Relaxed crystal structures

InAlSeS2 (P61), relaxed in HSE06:
{"group": "P6_1", "cell": {"a": 6.865, "c": 18.302}, "sites": [["In", "6a", 0.6625, 0.6558, 0], ["Al", "6a", -0.0174, 0.3141, 0.0294], ["Se", "6a", 0.6359, 0.0201, 0.9847], ["S", "6a", 0.2837, 0.2913, 0.9872], ["S", "6a", 0.026, 0.6598, 0.0193]]}

Cu2CdIn2S5 (Cm), relaxed in HSE06:
{"group": "Cm", "cell": {"a": 20.755, "b": 3.99, "c": 5.596, "beta": 105.58}, "sites": [["Cu", "2a", 0, 0, 0], ["Cu", "2a", 0.1915, 0, 0.1986], ["Cd", "2a", 0.4016, 0, 0.4148], ["In", "2a", 0.5949, 0, 0.6083], ["In", "2a", 0.7932, 0, 0.8138], ["S", "2a", 0.0959, 0, 0.3427], ["S", "2a", 0.2894, 0, 0.5394], ["S", "2a", 0.4996, 0, 0.787], ["S", "2a", 0.6949, 0, 0.98], ["S", "2a", 0.9002, 0, 0.1342]]}

In2Se2S (I41md), relaxed in HSE06:
{"group": "I4_1md", "cell": {"a": 7.497, "c": 12.229}, "sites": [["In", "8b", 0, 0.2381, 0], ["Se", "8b", 0, 0.2445, 0.2129], ["S", "4a", 0, 0, 0.6361]]}

In2Se2S (P61), relaxed in HSE06:
{"group": "P6_1", "cell": {"a": 7.193, "c": 19.274}, "sites": [["In", "6a", 0.6875, 0.6845, 0], ["In", "6a", 1.0122, 0.3416, 0.0283], ["Se", "6a", 0.6608, 0.0307, 0.9812], ["S", "6a", 0.337, 0.3266, 0.9925], ["Se", "6a", 0.0633, 0.7221, 0.0215]]}

CdIn4P4Se (R3m), relaxed in HSE06:
{"group": "R3m", "cell": {"a": 4.193, "c": 51.776}, "sites": [["Cd", "3a", 0, 0, 0], ["In", "3a", 0, 0, 0.1958], ["In", "3a", 0, 0, 0.3979], ["In", "3a", 0, 0, 0.5945], ["In", "3a", 0, 0, 0.7968], ["P", "3a", 0, 0, 0.0486], ["P", "3a", 0, 0, 0.2455], ["P", "3a", 0, 0, 0.4476], ["P", "3a", 0, 0, 0.8465], ["Se", "3a", 0, 0, 0.645]]}
